Relaxed crystal structures

Na2TlVSe4 (I-42m), relaxed in r2SCAN+rVV10:
{"group": "I-42m", "cell": {"a": 7.228, "c": 7.872}, "sites": [["Na", "4c", 0, 0.5, 0], ["Tl", "2a", 0, 0, 0], ["V", "2b", 0, 0, 0.5], ["Se", "8i", 0.1807, 0.1807, 0.3289]]}

K2TlInTe4 (I-42m), relaxed in r2SCAN+rVV10:
{"group": "I-42m", "cell": {"a": 8.598, "c": 7.382}, "sites": [["K", "4c", 0, 0.5, 0], ["Tl", "2a", 0, 0, 0], ["In", "2b", 0, 0, 0.5], ["Te", "8i", 0.1799, 0.1799, 0.2568]]}

K2TlTaTe4 (I-42m), relaxed in r2SCAN+rVV10:
{"group": "I-42m", "cell": {"a": 8.423, "c": 8.32}, "sites": [["K", "4c", 0, 0.5, 0], ["Tl", "2a", 0, 0, 0], ["Ta", "2b", 0, 0, 0.5], ["Te", "8i", 0.1747, 0.1747, 0.3089]]}

K2TlSbTe4 (I-42m), relaxed in r2SCAN+rVV10:
{"group": "I-42m", "cell": {"a": 8.419, "c": 8.171}, "sites": [["K", "4c", 0, 0.5, 0], ["Tl", "2a", 0, 0, 0], ["Sb", "2b", 0, 0, 0.5], ["Te", "8i", 0.1897, 0.1897, 0.3062]]}

K2TlPaTe4 (I-42m), relaxed in r2SCAN+rVV10:
{"group": "I-42m", "cell": {"a": 8.408, "c": 8.492}, "sites": [["K", "4c", 0, 0.5, 0], ["Tl", "2a", 0, 0, 0], ["Pa", "2b", 0, 0, 0.5], ["Te", "8i", 0.1953, 0.1953, 0.2966]]}

K2TaTlPo4 (I-42m), relaxed in r2SCAN+rVV10:
{"group": "I-42m", "cell": {"a": 8.585, "c": 8.432}, "sites": [["K", "4c", 0, 0.5, 0], ["Tl", "2a", 0, 0, 0], ["Ta", "2b", 0, 0, 0.5], ["Po", "8i", 0.1769, 0.1769, 0.3046]]}

K2NbTlPo4 (I-42m), relaxed in r2SCAN+rVV10:
{"group": "I-42m", "cell": {"a": 8.58, "c": 8.408}, "sites": [["K", "4c", 0, 0.5, 0], ["Tl", "2a", 0, 0, 0], ["Nb", "2b", 0, 0, 0.5], ["Po", "8i", 0.1766, 0.1766, 0.3019]]}
